Relaxed structures: Pnma Ir2Si(010) on F-43m AlSb(110)

2 cells of Ir2Si(010) on 3 of AlSb(110), with [001] along [1-1-2]; the film is strained by +1.4% and −1.2% in the plane and +0.2% along its normal. The learned potential PET-MAD placed the film on the substrate, for up to three pairs of terminations. DFT then relaxed up to 6 Å on each side of the interface, with the rest of the substrate held and the rest of the film rigid, and the same atoms of each slab alone.

The interface (33 Al, 48 Ir, 33 Sb and 24 Si atoms), relaxed in r2SCAN+rVV10:
138
Lattice="4.3594 6.1652 0 -8.7189 6.1652 0 0 0 48" pbc="T T F"
Sb -2.184 1.735 6.947
Sb -6.543 7.9 6.947
Sb -2.184 7.9 6.947
Al -0.007 0.486 7.757
Al -4.366 6.652 7.757
Al -0.007 6.652 7.757
Al -2.177 3.056 9.274
Al -6.537 9.221 9.274
Al -2.177 9.221 9.274
Sb -4.357 4.606 9.413
Sb 0.002 4.606 9.413
Sb -4.357 10.772 9.413
Sb -2.178 1.57 11.527
Sb -6.538 7.736 11.527
Sb -2.178 7.736 11.527
Al -0.001 0.02 11.573
Al -4.36 6.186 11.573
Al -0.001 6.186 11.573
Al -2.18 3.083 13.73
Al 2.18 3.083 13.73
Sb -4.359 4.624 13.73
Sb 0 4.624 13.73
Al -2.18 9.248 13.73
Sb -4.359 10.789 13.73
Al 0 0 15.909
Sb -2.18 1.541 15.909
Al -4.359 6.165 15.909
Al 0 6.165 15.909
Sb -6.539 7.707 15.909
Sb -2.18 7.707 15.909
Al -2.18 3.083 18.089
Al 2.18 3.083 18.089
Sb -4.359 4.624 18.089
Sb 0 4.624 18.089
Al -2.18 9.248 18.089
Sb -4.359 10.789 18.089
Al 0 0 20.269
Sb -2.18 1.541 20.269
Al -4.359 6.165 20.269
Al 0 6.165 20.269
Sb -6.539 7.707 20.269
Sb -2.18 7.707 20.269
Al -2.18 3.083 22.449
Al 2.18 3.083 22.449
Sb -4.359 4.624 22.449
Sb 0 4.624 22.449
Al -2.18 9.248 22.449
Sb -4.359 10.789 22.449
Al -0.02 0.014 24.618
Sb -2.164 1.561 24.602
Al -4.364 6.138 24.632
Al 0.028 6.188 24.598
Sb -6.539 7.681 24.614
Sb -2.183 7.661 24.599
Al 2.211 3.127 26.721
Al -2.24 9.29 26.672
Al -2.069 3.089 26.775
Sb -4.325 4.529 26.765
Sb 0.041 4.696 26.782
Sb -4.352 10.869 26.834
Sb 2.44 7.38 28.7
Sb -3.048 8.246 29.032
Al -3.911 5.498 29.164
Al -0.201 5.84 29.167
Sb -6.776 8.112 29.156
Al -4.708 11.29 29.519
Ir -2.068 6.45 30.66
Ir 0.72 7.59 30.725
Ir -0.025 1.237 30.762
Ir -4.834 7.194 30.766
Si -1.984 3.215 31.041
Ir 2.499 3.62 31.005
Si -6.832 5.887 31.149
Ir -3.398 9.904 31.06
Ir -4.069 4.326 31.216
Si -1.37 8.752 31.198
Ir -0.11 4.634 31.291
Si 2.337 5.938 31.309
Ir -1.766 1.571 32.913
Si 0.324 2.864 32.954
Si -3.997 5.885 33.035
Ir -6.614 7.466 32.975
Si -4.908 9.237 32.993
Ir -4.383 11.691 33.022
Ir -6.1 4.577 33.128
Si -0.484 6.192 33.093
Ir -2.873 7.972 33.052
Ir -2.141 4.324 33.215
Ir -0.011 8.581 33.18
Ir 1.655 4.938 33.316
Ir 0.125 1.34 35.012
Si -6.765 5.948 35.033
Ir -4.641 7.185 35.047
Ir -3.593 9.966 35.038
Si -2.366 2.824 35.093
Ir -0.216 4.112 35.111
Ir -4.22 4.389 35.113
Si 2.931 5.666 35.148
Ir -1.988 6.287 35.071
Si -1.526 8.721 35.077
Ir -6.309 9.313 35.128
Ir 0.806 6.862 35.154
Ir -1.782 1.487 37.093
Si 0.334 2.805 37.063
Ir -2.165 4.286 37.072
Ir -6.141 4.57 37.093
Ir 1.575 4.954 37.069
Si -4.026 5.888 37.063
Si -0.552 6.174 37.063
Ir -6.524 7.369 37.072
Ir -2.784 8.036 37.069
Ir -0.015 8.609 37.092
Si -4.912 9.257 37.063
Ir -4.374 11.692 37.092
Ir 0.165 1.385 39.028
Ir -0.207 4.16 39.047
Ir -4.195 4.468 39.028
Ir -2.01 6.236 39.043
Ir 0.733 6.81 39.03
Ir -4.567 7.242 39.047
Ir -6.369 9.319 39.043
Ir -3.627 9.892 39.03
Si -2.362 2.855 39.086
Si 2.86 5.618 39.085
Si -6.722 5.938 39.086
Si -1.5 8.7 39.085
Ir -1.799 1.522 40.964
Ir -2.177 4.327 40.994
Ir -6.159 4.605 40.964
Ir 1.537 4.953 40.994
Ir -6.537 7.409 40.994
Ir -2.823 8.036 40.994
Ir -0.057 8.613 40.964
Ir -4.417 11.696 40.964
Si 0.265 2.768 41.085
Si -4.094 5.851 41.085
Si -0.544 6.252 41.086
Si -4.903 9.334 41.086

The strained slab of Pnma Ir2Si(010) alone (48 Ir and 24 Si atoms), relaxed in r2SCAN+rVV10:
72
Lattice="4.3594 6.1652 0 -8.7189 6.1652 0 0 0 23.04" pbc="T T F"
Si -2.267 2.889 6.499
Si 2.869 5.526 6.5
Si -6.624 5.971 6.499
Si -1.491 8.608 6.499
Ir 0.194 1.293 6.611
Ir -0.187 4.085 6.626
Ir -4.168 4.377 6.611
Ir -1.926 6.249 6.626
Ir 0.832 6.822 6.612
Ir -4.545 7.169 6.626
Ir -6.286 9.332 6.626
Ir -3.527 9.905 6.612
Ir -1.791 1.496 8.525
Si 0.383 2.784 8.519
Ir -6.15 4.578 8.525
Si -3.977 5.867 8.519
Si -0.51 6.146 8.519
Ir -0.019 8.626 8.524
Si -4.869 9.229 8.519
Ir -4.378 11.708 8.525
Ir -2.168 4.266 8.577
Ir 1.602 4.974 8.577
Ir -6.527 7.349 8.577
Ir -2.757 8.057 8.578
Ir 0.14 1.322 10.526
Si -2.369 2.825 10.528
Ir -0.238 4.117 10.51
Ir -4.22 4.404 10.527
Si 2.895 5.645 10.527
Si -6.729 5.907 10.528
Ir -1.973 6.286 10.51
Ir 0.789 6.864 10.526
Ir -4.597 7.2 10.51
Si -1.464 8.728 10.527
Ir -6.332 9.369 10.51
Ir -3.571 9.947 10.526
Ir -1.78 1.494 12.531
Si 0.335 2.812 12.501
Ir -2.163 4.293 12.51
Ir -6.14 4.577 12.531
Ir 1.577 4.961 12.506
Si -4.024 5.895 12.501
Si -0.551 6.181 12.501
Ir -6.523 7.376 12.51
Ir -2.783 8.043 12.506
Ir -0.014 8.616 12.53
Si -4.91 9.264 12.501
Ir -4.373 11.699 12.53
Ir 0.166 1.392 14.465
Si -2.361 2.862 14.524
Ir -0.206 4.167 14.484
Ir -4.193 4.475 14.465
Si 2.861 5.625 14.522
Si -6.721 5.945 14.524
Ir -2.008 6.243 14.481
Ir 0.734 6.817 14.467
Ir -4.565 7.25 14.484
Si -1.498 8.707 14.522
Ir -6.368 9.326 14.481
Ir -3.626 9.899 14.467
Ir -1.798 1.53 16.402
Ir -2.176 4.334 16.431
Ir -6.157 4.612 16.402
Ir 1.538 4.96 16.431
Ir -6.535 7.416 16.431
Ir -2.821 8.043 16.431
Ir -0.056 8.62 16.402
Ir -4.416 11.703 16.402
Si 0.267 2.775 16.523
Si -4.093 5.858 16.523
Si -0.542 6.259 16.524
Si -4.902 9.341 16.524
